Relaxed structures from a DFT study of a regular Ge-Ge bond near the interface of nitrided GeO2 on Ge(001)

They can include metastable forms and reference structures, such as a clean host or a free molecule. Learned potentials proposed many of the starting structures, and made any amorphous part.

A reaction's end (Ge125H6N8O57), relaxed in r2SCAN:
196
Lattice="11.3532 0 0 0 11.3532 0 0.4159 -0.037 28.0251" pbc="T T T"
O 5.485 11.351 0.06
O 5.421 5.702 0.24
O 0.094 6.187 0.213
O 7.442 3.911 0.418
Ge 6.904 6.551 0.797
Ge 4.514 10.033 0.778
Ge 1.217 0.948 0.858
Ge 9.883 3.878 0.943
Ge 4.331 4.507 1.011
Ge 10.604 10.68 0.954
Ge 7.427 2.004 1.068
Ge 1.424 7.116 1.057
H 8.941 2.677 1.598
Ge 5.923 8.496 2.074
Ge 0.299 2.787 2.218
Ge 8.618 5.594 2.247
Ge 2.955 11.262 2.247
Ge 8.715 0.184 2.272
Ge 0.103 8.754 2.251
Ge 5.644 2.911 2.384
Ge 2.872 5.753 2.447
Ge 10.056 7.148 3.579
Ge 7.332 9.931 3.559
Ge 4.325 1.36 3.703
Ge 4.45 7.199 3.652
Ge 10.15 1.495 3.756
Ge 1.564 4.209 3.758
Ge 7.215 4.254 3.767
Ge 1.6 9.922 3.78
Ge 5.861 11.312 5.023
Ge 0.182 0.034 5.142
Ge 0.112 5.698 5.052
Ge 5.825 5.744 5.111
Ge 8.673 8.527 5.07
Ge 2.974 2.796 5.168
Ge 8.682 2.865 5.155
Ge 3.037 8.521 5.152
Ge 7.259 1.388 6.493
Ge 4.417 4.269 6.511
Ge 10.073 4.316 6.543
Ge 1.585 7.061 6.499
Ge 7.249 7.148 6.529
Ge 10.106 9.939 6.509
Ge 4.45 9.958 6.531
Ge 1.554 1.422 6.603
Ge 8.681 -0.003 7.934
Ge 5.844 2.832 7.899
Ge 8.666 5.73 7.941
Ge 0.179 8.504 7.905
Ge 3.015 0 7.951
Ge 0.133 2.875 7.968
Ge 2.994 5.662 7.951
Ge 5.835 8.536 7.971
Ge 4.427 1.426 9.339
Ge 7.246 4.279 9.311
Ge 10.111 7.121 9.349
Ge 1.609 9.895 9.347
Ge 10.074 1.437 9.387
Ge 1.579 4.255 9.384
Ge 4.411 7.093 9.386
Ge 7.276 9.947 9.367
Ge 5.845 0.018 10.749
Ge 0.181 11.314 10.736
Ge 3.01 2.815 10.769
Ge 8.634 2.905 10.767
Ge 0.171 5.708 10.766
Ge 5.849 5.657 10.777
Ge 3.002 8.505 10.834
Ge 8.693 8.522 10.769
Ge 1.615 1.345 12.16
Ge 7.187 1.492 12.162
Ge 4.428 4.222 12.19
Ge 10.066 4.341 12.173
Ge 7.287 7.091 12.183
Ge 4.483 9.944 12.207
Ge 10.125 9.912 12.185
Ge 1.567 7.071 12.255
Ge 8.668 0.075 13.441
Ge 11.472 2.802 13.422
Ge 3.08 -0.011 13.647
Ge 3.027 5.604 13.608
Ge 5.903 8.497 13.619
Ge 5.764 2.815 13.705
Ge 8.694 5.769 13.692
Ge 11.473 8.469 13.69
Ge 10.047 1.466 14.87
Ge 1.521 4.1 14.868
Ge 7.356 10.037 14.911
Ge 7.281 4.246 15
Ge 4.461 7.052 15.001
Ge 1.644 9.894 14.993
Ge 4.384 1.377 15.253
Ge 9.996 7.208 15.301
Ge 11.567 0.095 16.158
Ge 0.34 5.692 16.257
Ge 8.726 2.873 16.353
Ge 6.018 5.789 16.406
Ge 2.759 8.138 16.352
Ge 2.527 2.552 16.517
Ge 9.059 9.27 16.505
Ge 5.979 11.279 16.502
O 1.693 6.763 16.577
O 7.223 7.031 16.893
N 1.222 1.336 17.2
H 9.657 3.72 17.213
N 10.461 10.319 17.188
O 4.95 10.185 17.466
Ge 7.245 1.591 17.788
O 11.539 4.766 17.799
N 2.969 3.628 18.01
O 5.411 5.25 17.985
O 5.703 2.457 18.073
O 3.178 8.231 18.061
N 8.077 9.391 18.102
Ge 7.32 7.779 18.494
Ge 4.705 3.777 18.611
Ge 4.548 9.034 18.727
Ge 1.548 0.654 18.85
Ge 11.11 9.623 18.781
O 1.386 10.255 18.81
Ge 1.564 4.457 18.862
O 11.218 7.879 18.862
O 5.736 7.852 19.186
O 3.207 0.969 19.282
N 8.205 1.122 19.337
O 8.387 6.837 19.465
Ge 8.436 10.612 19.485
O 1.893 6 19.609
O 8.544 4.008 19.804
O 0.413 0.958 20.139
O 10.037 10.176 20.064
Ge 0.485 6.879 20.17
O 1.01 3.584 20.262
O 4.141 9.719 20.269
O 4.826 3.797 20.362
Ge 8.861 5.578 20.542
Ge 3.913 0.033 20.59
Ge 8.466 2.44 20.645
O 7.201 10.071 20.582
O 5.412 0.877 20.839
O 10.569 5.842 20.82
Ge 11.647 2.327 21.203
Ge 5.404 2.53 21.433
O 1.125 7.874 21.444
O 9.941 2.414 21.615
O 7.118 2.681 21.794
O 2.885 0.115 21.983
O 7.963 5.658 22.054
Ge 7.299 9.965 22.319
O 8.212 8.471 22.542
O 1.233 2.253 22.697
O 4.224 2.577 22.75
H 5.926 10.029 22.934
O 8.384 11.242 22.895
Ge 2.811 1.538 23.002
Ge 7.429 7.007 23.033
O 5.704 7.34 22.981
Ge 1.504 7.431 23.083
O 1.624 5.654 23.263
O 3.054 8.113 23.532
O 11.536 8.243 23.917
Ge 4.471 7.328 24.217
Ge 8.611 0.019 24.631
O 3.021 0.86 24.595
O 4.178 5.635 24.568
H 7.701 3.939 24.715
Ge 2.514 5.121 24.716
O 7.751 6.733 24.703
O 9.412 1.541 24.98
O 2.624 3.443 25.209
Ge 11.082 9.362 25.179
O 9.405 9.885 25.156
O 0.489 10.951 25.177
O 6.928 11.309 25.234
N 8.094 4.078 25.641
O 10.349 5.815 25.714
O 4.895 8.162 25.705
Ge 2.067 0.011 25.797
O 1.792 6.236 25.847
Ge 8.598 5.802 25.886
O 2.633 9.759 26.149
O 5.1 1.982 26.206
Ge 8.981 2.637 26.312
Ge 3.455 2.565 26.549
Ge 6.379 0.844 26.648
Ge 11.615 6.639 26.561
O 11.326 8.374 26.62
Ge 3.862 8.817 26.983
N 2.286 1.237 27.134
N 7.926 1.515 27.31
O 10.363 3.196 27.282
O 8.272 6.718 27.34
H 10.509 10.35 27.58
H 7.243 3.992 27.704
O 3.647 3.766 27.815
O 3.019 7.537 27.844

A reaction's end (Ge125H6N8O57), relaxed in HSE06:
196
Lattice="11.3532 0 0 0 11.3532 0 0.4159 -0.037 28.0251" pbc="T T T"
O 5.505 0.139 0.209
O 5.667 5.489 0.244
O 0.141 6.301 0.228
Ge 6.989 6.547 0.799
Ge 4.562 10.092 0.782
Ge 1.214 0.943 0.899
Ge 4.489 4.426 1.049
Ge 10.663 10.607 1.005
Ge 9.481 3.695 1.128
Ge 1.515 7.119 1.073
Ge 7.734 1.95 1.187
Ge 5.925 8.476 2.059
Ge 0.153 2.783 2.181
Ge 8.806 0.103 2.343
Ge 0.169 8.706 2.306
Ge 2.975 11.271 2.272
Ge 5.832 2.859 2.382
Ge 8.592 5.58 2.375
Ge 2.957 5.698 2.418
Ge 10.074 7.138 3.611
Ge 7.328 9.896 3.564
Ge 4.39 1.377 3.674
Ge 1.535 4.188 3.68
Ge 4.455 7.189 3.665
Ge 10.158 1.485 3.815
Ge 1.618 9.94 3.819
Ge 7.181 4.28 3.871
Ge 0.133 5.676 5.047
Ge 5.869 11.299 5.025
Ge 2.973 2.799 5.11
Ge 8.678 8.516 5.085
Ge 0.195 0.033 5.188
Ge 8.679 2.866 5.191
Ge 5.789 5.758 5.175
Ge 3.049 8.519 5.164
Ge 7.257 1.374 6.505
Ge 4.376 4.262 6.52
Ge 1.59 7.051 6.498
Ge 4.469 9.947 6.542
Ge 10.103 9.93 6.527
Ge 1.592 1.429 6.602
Ge 10.098 4.304 6.555
Ge 7.258 7.144 6.554
Ge 8.68 -0.01 7.948
Ge 5.827 2.822 7.891
Ge 8.68 5.716 7.947
Ge 0.18 8.489 7.907
Ge 3.03 -0.009 7.954
Ge 0.154 2.865 7.974
Ge 2.978 5.655 7.968
Ge 5.846 8.531 7.989
Ge 4.428 1.419 9.347
Ge 7.242 4.265 9.3
Ge 1.612 9.886 9.341
Ge 10.081 1.429 9.387
Ge 1.574 4.25 9.402
Ge 4.41 7.084 9.389
Ge 10.116 7.111 9.358
Ge 7.277 9.942 9.383
Ge 0.181 11.302 10.732
Ge 5.844 0.012 10.757
Ge 3.008 2.807 10.774
Ge 8.63 2.894 10.761
Ge 5.849 5.644 10.771
Ge 0.167 5.697 10.781
Ge 3 8.496 10.833
Ge 8.694 8.511 10.771
Ge 1.609 1.335 12.156
Ge 7.187 1.483 12.165
Ge 4.432 4.212 12.186
Ge 10.054 4.33 12.175
Ge 7.284 7.079 12.176
Ge 4.477 9.936 12.205
Ge 10.126 9.901 12.181
Ge 1.571 7.059 12.259
Ge 8.669 0.063 13.438
Ge 11.461 2.785 13.417
Ge 3.071 -0.019 13.638
Ge 3.037 5.593 13.609
Ge 5.9 8.489 13.608
Ge 5.757 2.801 13.702
Ge 8.682 5.755 13.688
Ge 11.465 8.453 13.679
Ge 10.043 1.449 14.873
Ge 1.518 4.086 14.853
Ge 7.352 10.023 14.905
Ge 7.272 4.23 14.995
Ge 4.476 7.044 15
Ge 1.636 9.879 14.972
Ge 4.368 1.369 15.245
Ge 9.986 7.194 15.285
Ge 11.555 0.062 16.154
Ge 0.336 5.684 16.231
Ge 2.751 8.13 16.32
Ge 8.718 2.859 16.351
Ge 6.027 5.774 16.407
Ge 2.501 2.53 16.51
O 1.672 6.771 16.538
Ge 9.047 9.241 16.498
Ge 5.968 11.271 16.483
O 7.271 6.951 16.938
N 1.222 1.294 17.182
H 9.642 3.706 17.218
N 10.453 10.28 17.171
O 4.963 10.187 17.467
Ge 7.22 1.584 17.772
O 11.531 4.752 17.759
O 5.34 5.224 17.939
O 5.682 2.453 18.043
N 2.929 3.587 18.015
O 3.151 8.261 18.023
N 8.085 9.35 18.101
Ge 7.318 7.752 18.511
Ge 4.668 3.755 18.588
Ge 4.532 9.026 18.698
Ge 1.534 0.626 18.832
Ge 1.528 4.439 18.846
Ge 11.074 9.612 18.782
O 1.347 10.238 18.809
O 11.183 7.877 18.908
O 5.705 7.829 19.119
O 3.182 0.932 19.29
N 8.156 1.11 19.325
Ge 8.398 10.602 19.466
O 1.861 5.979 19.585
O 8.301 6.836 19.582
O 8.544 4.007 19.83
O 10.002 10.203 20.043
O 0.411 0.954 20.116
O 0.924 3.588 20.236
Ge 0.481 6.868 20.186
O 4.132 9.699 20.245
O 4.801 3.77 20.332
O 7.146 10.046 20.528
Ge 3.893 0.001 20.587
Ge 8.43 2.427 20.63
Ge 8.857 5.563 20.593
O 10.562 5.842 20.824
O 5.37 0.864 20.853
Ge 11.606 2.312 21.174
Ge 5.37 2.521 21.418
O 1.153 7.831 21.459
O 9.906 2.351 21.587
O 7.078 2.679 21.761
O 2.876 0.077 21.988
O 8.042 5.614 22.146
Ge 7.156 9.87 22.257
O 8.149 8.443 22.484
O 1.204 2.226 22.655
O 4.168 2.576 22.709
H 5.752 9.842 22.805
O 8.098 11.191 22.927
Ge 2.779 1.52 22.962
O 5.749 7.206 23.034
Ge 7.485 6.97 23.099
Ge 1.527 7.462 23.11
O 1.571 5.696 23.374
O 3.116 8.067 23.516
O 11.629 8.44 23.871
Ge 4.501 7.268 24.237
H 7.912 4.035 24.465
Ge 8.411 0.003 24.631
O 2.967 0.938 24.584
O 4.159 5.591 24.599
O 9.037 1.596 24.849
Ge 2.485 5.17 24.808
O 7.896 6.854 24.758
O 9.414 9.984 25.123
Ge 11.07 9.443 25.169
O 0.499 11.036 25.304
O 2.514 3.517 25.394
N 8.214 4.145 25.423
O 6.869 11.217 25.492
O 10.446 5.987 25.621
O 4.931 8.11 25.713
Ge 2.143 0.031 25.82
Ge 8.712 5.804 25.887
O 1.859 6.358 25.914
H 11.022 1.075 25.966
O 2.745 9.792 26.067
O 5.053 1.95 26.188
Ge 8.969 2.737 26.266
O 10.808 1.796 26.599
H 11.566 2.389 26.633
Ge 3.47 2.593 26.613
Ge 11.651 6.737 26.59
O 11.366 8.474 26.597
Ge 6.389 0.96 26.779
Ge 3.949 8.869 26.959
N 2.299 1.25 27.17
N 7.846 1.831 27.39
O 9.813 3.926 27.394
O 8.386 6.683 27.372
H 10.486 10.272 27.666
O 3.726 3.721 27.915
O 3.115 7.676 27.933

A reaction's end (Ge125H6N8O57), relaxed in HSE06:
196
Lattice="11.3532 0 0 0 11.3532 0 0.4159 -0.037 28.0251" pbc="T T T"
O 5.549 0.162 0.209
O 5.656 5.479 0.25
O 0.125 6.231 0.268
Ge 1.179 0.957 0.831
Ge 6.963 6.574 0.765
Ge 4.544 10.137 0.764
Ge 4.461 4.421 1.024
Ge 10.649 10.603 0.965
Ge 9.782 4.123 1.111
Ge 1.492 7.112 1.096
Ge 7.497 1.716 1.181
H 8.662 2.838 1.583
Ge 5.893 8.498 2.033
Ge 0.208 2.8 2.163
Ge 2.937 11.306 2.248
Ge 0.148 8.719 2.302
Ge 8.818 0.054 2.359
Ge 5.765 2.871 2.41
Ge 2.955 5.702 2.417
Ge 8.54 5.708 2.441
Ge 7.3 9.884 3.577
Ge 4.34 1.379 3.698
Ge 1.544 4.206 3.702
Ge 4.45 7.202 3.655
Ge 10.064 7.202 3.667
Ge 10.138 1.526 3.774
Ge 1.612 9.952 3.802
Ge 7.177 4.275 3.859
Ge 5.848 11.307 5.026
Ge 2.956 2.812 5.143
Ge 0.12 5.692 5.055
Ge 8.656 8.552 5.13
Ge 0.182 0.059 5.156
Ge 8.671 2.875 5.189
Ge 5.781 5.763 5.163
Ge 3.036 8.528 5.156
Ge 7.244 1.382 6.503
Ge 4.373 4.279 6.528
Ge 1.582 7.066 6.501
Ge 4.453 9.949 6.544
Ge 10.097 9.972 6.533
Ge 1.566 1.433 6.608
Ge 10.088 4.313 6.558
Ge 7.241 7.143 6.564
Ge 5.819 2.832 7.894
Ge 0.168 8.509 7.904
Ge 3.013 -0.005 7.954
Ge 8.668 0.011 7.96
Ge 0.137 2.871 7.983
Ge 2.968 5.669 7.973
Ge 8.668 5.721 7.954
Ge 5.828 8.533 7.995
Ge 4.417 1.424 9.345
Ge 7.233 4.269 9.309
Ge 1.601 9.893 9.348
Ge 10.066 1.442 9.403
Ge 1.565 4.256 9.404
Ge 4.397 7.091 9.4
Ge 10.107 7.121 9.355
Ge 7.268 9.946 9.383
Ge 0.169 11.307 10.738
Ge 5.832 0.015 10.757
Ge 2.998 2.811 10.775
Ge 8.617 2.901 10.777
Ge 5.838 5.647 10.777
Ge 11.51 5.705 10.781
Ge 2.987 8.502 10.842
Ge 8.684 8.515 10.774
Ge 1.601 1.339 12.159
Ge 7.174 1.482 12.172
Ge 4.423 4.211 12.192
Ge 10.046 4.336 12.182
Ge 7.275 7.08 12.181
Ge 4.469 9.94 12.209
Ge 10.117 9.902 12.186
Ge 1.559 7.061 12.264
Ge 8.659 0.062 13.443
Ge 11.452 2.787 13.422
Ge 3.063 -0.016 13.641
Ge 3.026 5.593 13.611
Ge 5.892 8.491 13.612
Ge 5.747 2.799 13.712
Ge 8.67 5.754 13.696
Ge 11.456 8.454 13.687
Ge 10.036 1.445 14.876
Ge 1.512 4.085 14.857
Ge 7.345 10.022 14.91
Ge 7.266 4.222 15.006
Ge 4.468 7.041 14.999
Ge 1.632 9.88 14.977
Ge 4.358 1.364 15.255
Ge 9.973 7.194 15.29
Ge 11.547 0.057 16.158
Ge 0.328 5.686 16.228
Ge 2.752 8.13 16.325
Ge 8.708 2.844 16.362
Ge 6.015 5.769 16.411
Ge 2.492 2.527 16.516
O 1.659 6.78 16.52
Ge 9.037 9.237 16.509
Ge 5.956 11.258 16.49
O 7.25 6.957 16.931
N 1.211 1.292 17.184
H 9.635 3.693 17.225
N 10.451 10.267 17.171
O 4.962 10.14 17.447
Ge 7.211 1.563 17.784
O 11.526 4.756 17.752
O 5.324 5.221 17.94
O 5.681 2.456 18.024
N 2.921 3.58 18.021
O 3.155 8.23 18.029
N 8.082 9.337 18.114
Ge 7.317 7.734 18.517
Ge 4.664 3.745 18.592
Ge 4.532 9.002 18.704
Ge 1.542 0.612 18.828
Ge 1.515 4.432 18.847
Ge 11.08 9.599 18.782
O 1.353 10.224 18.782
O 11.192 7.867 18.922
O 5.709 7.811 19.136
O 3.199 0.906 19.257
N 8.144 1.082 19.335
O 8.316 6.792 19.545
Ge 8.399 10.577 19.491
O 1.853 5.962 19.601
O 8.561 3.975 19.822
O 10.015 10.195 20.044
O 0.437 0.922 20.128
O 0.871 3.568 20.205
Ge 0.478 6.858 20.208
O 4.136 9.688 20.242
O 4.809 3.753 20.334
Ge 3.901 -0.007 20.576
Ge 8.432 2.403 20.634
Ge 8.856 5.536 20.588
O 7.184 9.99 20.575
O 5.38 0.853 20.832
O 10.556 5.835 20.84
Ge 11.604 2.289 21.173
Ge 5.378 2.502 21.422
O 1.159 7.813 21.482
O 9.906 2.308 21.588
O 7.085 2.654 21.766
O 2.868 0.082 21.961
O 8.016 5.559 22.12
Ge 7.213 9.797 22.307
O 8.188 8.357 22.54
O 1.217 2.241 22.64
O 4.179 2.553 22.71
H 5.804 9.796 22.846
Ge 2.776 1.512 22.956
O 8.168 11.108 22.968
Ge 7.499 6.884 23.142
O 5.771 7.192 23.065
Ge 1.545 7.442 23.132
O 1.584 5.68 23.406
O 3.137 8.042 23.531
O 11.652 8.389 23.924
Ge 4.52 7.246 24.262
H 8.16 3.861 24.444
O 2.945 0.892 24.562
O 4.178 5.572 24.618
Ge 8.476 11.268 24.677
Ge 2.508 5.135 24.82
O 7.872 6.657 24.789
O 9.152 1.46 24.93
Ge 11.083 9.385 25.226
O 9.403 9.841 25.178
O 2.569 3.467 25.333
N 8.383 3.99 25.421
O 0.46 10.991 25.357
O 6.898 11.182 25.503
O 10.464 5.972 25.636
Ge 2.105 0.009 25.8
O 4.927 8.079 25.753
Ge 8.75 5.662 25.949
O 1.894 6.268 25.991
O 2.742 9.771 26.026
O 5.048 1.923 26.14
H 10.934 1.257 26.317
Ge 9.146 2.633 26.358
Ge 3.465 2.557 26.583
Ge 11.674 6.683 26.61
Ge 6.399 0.971 26.728
O 11.429 8.423 26.656
O 10.716 1.969 26.932
Ge 3.926 8.879 26.954
N 2.362 1.183 27.165
O 8.353 6.687 27.347
N 7.809 1.868 27.411
O 9.579 4.143 27.534
H 10.418 10.257 27.655
O 3.724 3.684 27.895
O 3.083 7.726 27.981
